Relaxed structures from a DFT study of the aqueous equilibrium [RuF4(H2O)2]⁻ ⇌ [RuF4(OH)(H2O)]²⁻ + H⁺

They can include metastable forms and fragments. Learned potentials proposed many of the starting structures.

A dissolved species (4 F, 4 H, 2 O and 1 Ru atoms, charge -1, doublet), relaxed in B3LYP-D4 in a continuum of water:
11
pbc="F F F"
Ru -0.05 -0.081 -0.054
F 0.84 -1.509 1.005
F -1.024 -1.464 -1.102
F -0.942 1.35 -1.109
F 0.926 1.302 0.989
O 1.517 -0.126 -1.474
O -1.632 -0.071 1.35
H 2.291 0.379 -1.17
H 1.258 0.291 -2.314
H -1.547 -0.806 1.983
H -1.638 0.733 1.897

A dissolved species (4 F, 4 H, 2 O and 1 Ru atoms, charge -1, doublet), relaxed in B3LYP-D4 in a continuum of water:
11
pbc="F F F"
Ru 0.002 -0.001 0.001
F -0.348 -1.957 -0.064
F 1.868 -0.344 0.597
F 0.351 1.956 0.068
F -1.866 0.342 -0.593
O 0.659 -0.064 -2.009
O -0.658 0.066 2.01
H -1.629 0.026 2.063
H 1.631 -0.034 -2.066
H 0.408 -0.9 -2.441
H -0.418 0.909 2.434

A dissolved species (4 F, 4 H, 2 O and 1 Ru atoms, charge -1, doublet), relaxed in B3LYP-D4 in a continuum of water:
11
pbc="F F F"
Ru -0.008 0.006 -0.006
F -0.385 1.947 -0.224
F 0.36 -1.935 0.224
F -1.555 -0.419 -1.182
F 1.547 0.433 1.16
O 1.23 0.039 -1.72
O -1.262 -0.016 1.697
H 1.86 -0.703 -1.735
H 0.701 -0.064 -2.531
H -0.753 -0.116 2.521
H -1.736 0.829 1.796

A dissolved species (4 F and 1 Ru atoms, charge -1, doublet), relaxed in B3LYP-D4 in a continuum of water:
5
pbc="F F F"
Ru 0.001 0.001 -0.001
F 1.676 -0.644 0.654
F -0.314 0.876 1.664
F -1.676 0.645 -0.654
F 0.313 -0.878 -1.663

A dissolved species (4 F, 4 H, 2 O and 1 Ru atoms, charge -1, doublet), relaxed in B3LYP-D4 in a continuum of water:
11
pbc="F F F"
Ru -0.509 0.244 -0.427
F -0.222 -1.571 -1.178
F -0.689 2.045 0.391
F -0.315 1.079 -2.26
F -2.454 0.084 -0.639
O -0.741 -0.653 1.508
O 1.573 0.445 -0.225
H 2.04 0.542 -1.073
H -0.102 -0.338 2.17
H -0.613 -1.616 1.471
H 2.032 -0.261 0.262

A dissolved species (4 F, 4 H, 2 O and 1 Ru atoms, charge -1, doublet), relaxed in B3LYP-D4 in a continuum of water:
11
pbc="F F F"
Ru -0.517 0.261 -0.51
F -0.144 -1.395 -1.537
F -0.709 1.824 0.696
F -0.427 1.407 -2.134
F -2.487 0.07 -0.731
O -0.708 -0.983 1.23
O 1.607 0.523 -0.348
H 1.872 0.951 0.485
H -0.175 -1.795 1.171
H -0.406 -0.542 2.043
H 2.093 -0.32 -0.364

A dissolved species (4 F, 2 H, 1 O and 1 Ru atoms, charge -1, quartet), relaxed in B3LYP-D4 in a continuum of water:
8
pbc="F F F"
Ru 0.041 0.232 0.938
F -1.125 -1.12 1.637
F 1.6 -0.975 1.206
F 1.226 1.646 0.417
F -1.511 1.456 0.722
O -0.237 -0.564 -1.313
H -0.609 0.125 -1.888
H 0.614 -0.799 -1.719

A dissolved species (4 F and 1 Ru atoms, charge -1, quartet), relaxed in B3LYP-D4 in a continuum of water:
5
pbc="F F F"
Ru 0 0 0
F 1.677 0.914 0.072
F 0.129 -0.388 1.866
F -1.679 -0.909 -0.07
F -0.127 0.383 -1.868

A dissolved species (4 F, 4 H, 2 O and 1 Ru atoms, charge -1, quartet), relaxed in B3LYP-D4 in a continuum of water:
11
pbc="F F F"
Ru -0.031 -0.162 -0.004
F 1.806 -0.738 0.534
F -1.869 0.415 -0.542
F 0.519 1.683 0.101
F -0.581 -2.005 -0.113
O 0.632 -0.25 -2.447
O -0.71 -0.126 2.434
H 0.025 0.205 2.975
H 0.09 0.383 -2.947
H -1.421 0.523 2.563
H 1.542 0.071 -2.554

A dissolved species (4 F, 2 H, 1 O and 1 Ru atoms, charge -1, quartet), relaxed in B3LYP-D4 in a continuum of water:
8
pbc="F F F"
Ru 0.745 -0.119 -0.085
F 0.191 -1.125 -1.617
F 2.479 -1.045 -0.075
F -0.481 -1.309 1.288
F 1.368 1.086 1.266
O -1.091 0.933 -0.111
H -1.767 0.365 0.305
H -1.445 1.216 -0.972

A dissolved species (4 F, 4 H, 2 O and 1 Ru atoms, charge -1, quartet), relaxed in B3LYP-D4 in a continuum of water:
11
pbc="F F F"
Ru -0.646 0.391 0.362
F 0.031 2.122 -0.119
F -1.227 -1.414 0.667
F -0.958 0.957 2.503
F -2.466 0.91 -0.24
O 1.326 -0.151 0.97
O -0.088 -0.353 -2.138
H 1.415 -0.322 1.924
H 1.729 -0.91 0.514
H 0.124 -1.299 -2.088
H 0.759 0.069 -2.356

A dissolved species with 12 outer waters (4 F, 28 H, 14 O and 1 Ru atoms, charge -1, doublet), relaxed in B3LYP-D4 in a continuum of water:
47
pbc="F F F"
Ru 0.511 0.228 -0.055
F -0.478 -1.334 0.693
F 1.503 1.797 -0.812
F 2.002 -0.989 -0.626
F -0.95 1.426 0.533
O 1.467 0.517 1.792
O -0.317 -0.072 -1.961
H 1.358 1.437 2.159
H 1.188 -0.104 2.519
H -0.956 0.603 -2.304
H -0.705 -0.977 -2.138
O -1.214 -2.541 -2.422
H -0.392 -2.98 -2.096
H -1.854 -2.634 -1.675
O -3.325 1.71 -0.619
H -3.017 1.828 -1.543
H -2.478 1.588 -0.128
O 0.787 -1.179 3.786
H 0.841 -2.031 3.286
H 1.492 -1.228 4.449
O 1.279 3.046 2.684
H 1.766 3.185 3.51
H 1.851 3.433 1.975
O 0.103 3.583 -2.258
H 0.682 3.923 -2.956
H 0.653 2.935 -1.759
O -4.704 -0.619 -0.533
H -4.221 0.25 -0.546
H -5.333 -0.547 0.201
O -1.884 1.908 -2.975
H -1.191 2.607 -2.837
H -2.045 1.865 -3.93
O 1.207 -3.457 -1.404
H 1.032 -3.9 -0.558
H 1.522 -2.562 -1.144
O -2.749 -2.526 -0.136
H -1.986 -2.044 0.251
H -3.457 -1.847 -0.246
O 3.434 -2.316 1.198
H 3.733 -1.715 1.897
H 2.987 -1.735 0.54
O 0.913 -3.255 1.981
H 1.841 -3.043 1.731
H 0.379 -2.643 1.428
O 2.716 3.786 0.488
H 2.35 3.023 -0.017
H 3.662 3.599 0.579

A dissolved species with 12 outer waters (4 F, 28 H, 14 O and 1 Ru atoms, charge -1, doublet), relaxed in B3LYP-D4 in a continuum of water:
47
pbc="F F F"
Ru 1.054 0.422 1.001
F -0.233 -0.864 1.798
F 2.342 1.733 0.238
F 2.342 -1.081 0.685
F -0.248 1.912 1.326
O 1.909 0.749 2.903
O 0.345 0.109 -0.943
H 1.494 1.538 3.335
H 1.794 -0.012 3.538
H -0.12 0.864 -1.395
H -0.193 -0.713 -1.108
O -4.102 0.245 -0.004
H -3.497 1.029 -0.096
H -4.434 0.079 -0.899
O -1.434 -1.689 -4.062
H -2.328 -1.996 -4.273
H -1.305 -1.903 -3.104
O 0.544 2.993 3.617
H -0.109 2.876 4.324
H 0.073 2.748 2.787
O 1.618 3.427 -1.676
H 2.322 3.425 -2.342
H 1.92 2.792 -0.98
O -0.722 2.161 -2.312
H 0.109 2.691 -2.242
H -0.771 1.787 -3.227
O 1.342 -3.329 -0.448
H 1.741 -2.506 -0.084
H 1.976 -3.646 -1.108
O -2.484 -1.862 0.774
H -1.698 -1.45 1.205
H -3.069 -1.107 0.523
O 3.13 -2.73 2.647
H 2.87 -2.129 1.911
H 2.79 -3.6 2.389
O -0.945 -2.191 -1.429
H -0.172 -2.728 -1.128
H -1.589 -2.183 -0.672
O -2.425 2.374 -0.167
H -1.961 2.356 -1.034
H -1.689 2.203 0.464
O -1.009 0.929 -4.734
H -0.213 0.934 -5.286
H -1.154 -0.023 -4.5
O 1.711 -1.378 4.525
H 2.245 -1.277 5.327
H 2.235 -1.979 3.936

A dissolved species (4 F, 3 H, 2 O and 1 Ru atoms, charge -2, doublet), relaxed in B3LYP-D4 in a continuum of water:
10
pbc="F F F"
Ru 0.385 0.143 0.203
F 1.524 -1.496 -0.061
F 1.606 0.747 1.729
F -0.723 1.813 0.386
F 1.497 1.088 -1.23
O -0.736 -0.792 1.543
O -0.906 -0.519 -1.39
H -0.329 -0.65 2.412
H -1.781 -0.096 -1.346
H -0.538 -0.237 -2.245

A dissolved species (4 F, 3 H, 2 O and 1 Ru atoms, charge -2, doublet), relaxed in B3LYP-D4 in a continuum of water:
10
pbc="F F F"
Ru -0.225 0.065 0.394
F -1.202 -0.419 2.124
F 0.307 1.921 1.068
F 1.5 -0.657 1.139
F -1.916 0.87 -0.343
O -0.706 -1.717 -0.325
O 0.786 0.561 -1.446
H -1.217 -2.182 0.357
H 1.616 0.064 -1.546
H 1.058 1.495 -1.422

A dissolved species (4 F, 3 H, 2 O and 1 Ru atoms, charge -2, doublet), relaxed in B3LYP-D4 in a continuum of water:
10
pbc="F F F"
Ru 0.42 -0.46 -0.021
F 1.956 -1.719 -0.528
F -0.445 -1.919 1.118
F -0.684 -1.084 -1.583
F 1.441 0.143 1.606
O -1.189 0.878 0.486
O 1.274 0.95 -1.13
H -1.604 0.646 1.334
H -1.905 0.807 -0.168
H 0.735 1.756 -1.114

A dissolved species (4 F, 1 H, 1 O and 1 Ru atoms, charge -2, quartet), relaxed in B3LYP-D4 in a continuum of water:
7
pbc="F F F"
Ru -0.377 0.155 0.052
F 0.777 -0.781 1.738
F 0.902 1.702 -0.026
F -1.528 1.155 1.291
F -1.691 -1.363 0.029
O 0.575 -0.699 -1.402
H 1.341 -0.17 -1.682

A dissolved species (4 F, 1 H, 1 O and 1 Ru atoms, charge -2, quartet), relaxed in B3LYP-D4 in a continuum of water:
7
pbc="F F F"
Ru 0.255 -0.162 0.209
F 0.61 1.805 0.232
F 2.187 -0.538 0.688
F -0.206 -2.077 0.574
F 0.619 -0.457 -1.881
O -1.669 0.237 0.154
H -1.795 1.192 0.024

A dissolved species (4 F, 1 H, 1 O and 1 Ru atoms, charge -2, quartet), relaxed in B3LYP-D4 in a continuum of water:
7
pbc="F F F"
Ru 0.294 -0.11 0.39
F 2.315 -0.086 0.627
F 0.237 1.698 1.125
F 0.415 -2.015 -0.015
F 0.328 0.561 -1.726
O -1.679 -0.165 0.25
H -1.909 0.117 -0.651

A dissolved species with 12 outer waters (4 F, 27 H, 14 O and 1 Ru atoms, charge -2, doublet), relaxed in B3LYP-D4 in a continuum of water:
46
pbc="F F F"
Ru -0.19 0.283 1.313
F 0.733 -0.807 2.768
F -1.825 0.599 2.542
F -1.042 -1.451 0.705
F 0.647 1.933 2.067
O -1.051 1.272 -0.175
O 1.47 -0.081 0.046
H -2.001 1.402 0.002
H 1.175 -0.061 -0.887
H 2.222 0.575 0.103
O -2.837 -2.465 -2.745
H -1.922 -2.656 -2.436
H -3.229 -3.334 -2.918
O 0.149 3.355 -1.466
H 0.743 2.893 -2.096
H -0.318 2.619 -0.992
O -0.346 -2.619 -1.547
H 0.57 -2.957 -1.402
H -0.598 -2.239 -0.67
O 1.885 3.762 0.635
H 1.414 3.147 1.25
H 1.303 3.747 -0.163
O 1.82 1.763 -3.132
H 1.201 1.025 -2.913
H 2.61 1.588 -2.599
O 1.871 -3.003 1.891
H 2.697 -3.089 2.39
H 1.459 -2.158 2.216
O 3.508 1.645 0.172
H 3.022 2.507 0.268
H 4.003 1.717 -0.658
O -0.117 0.018 -2.373
H -0.615 0.46 -1.635
H -0.208 -0.95 -2.216
O -3.838 1.101 0.858
H -3.884 0.233 0.398
H -3.184 0.939 1.578
O 2.207 -3.376 -0.803
H 2.119 -3.197 0.167
H 2.819 -2.696 -1.124
O -3.582 -1.498 -0.181
H -2.673 -1.498 0.197
H -3.445 -1.79 -1.109
O -1.264 0.981 5.091
H -1.488 0.852 4.135
H -1.992 1.51 5.447

A dissolved species with 12 outer waters (4 F, 27 H, 14 O and 1 Ru atoms, charge -2, doublet), relaxed in B3LYP-D4 in a continuum of water:
46
pbc="F F F"
Ru 0.58 -0.013 0.546
F 1.569 -1.286 1.825
F -0.69 0.538 2.099
F -0.629 -1.566 0.103
F 1.813 1.479 1.083
O -0.371 1.168 -0.722
O 1.954 -0.551 -0.952
H -1.077 1.663 -0.26
H 1.654 -0.474 -1.899
H 2.285 -1.472 -0.8
O 2.662 -2.982 0.051
H 2.324 -2.499 0.84
H 1.872 -3.464 -0.284
O 3.639 0.189 2.725
H 2.986 -0.518 2.536
H 3.236 0.928 2.231
O 1.262 2.52 -2.43
H 2.097 2.595 -1.917
H 0.631 2.112 -1.782
O -4.303 0.256 0.506
H -5.252 0.29 0.315
H -3.901 -0.35 -0.174
O 1.239 -0.042 -3.491
H 0.261 -0.131 -3.469
H 1.366 0.916 -3.285
O -1.496 0.14 -2.899
H -1.098 0.561 -2.079
H -1.901 0.868 -3.393
O 3.474 2.533 -0.696
H 4.091 1.837 -0.968
H 2.9 2.106 -0.014
O 0.187 -3.899 -0.864
H 0.144 -3.855 -1.831
H -0.156 -3.026 -0.554
O -2.988 -1.409 -1.157
H -2.638 -0.883 -1.91
H -2.181 -1.533 -0.607
O -2.429 2.281 1.011
H -3.167 1.67 0.797
H -1.829 1.729 1.558
O 0.523 1.118 4.405
H 0.072 0.908 3.554
H -0.192 1.388 4.998
O -2.922 -0.881 2.712
H -2.072 -0.43 2.518
H -3.524 -0.53 2.024
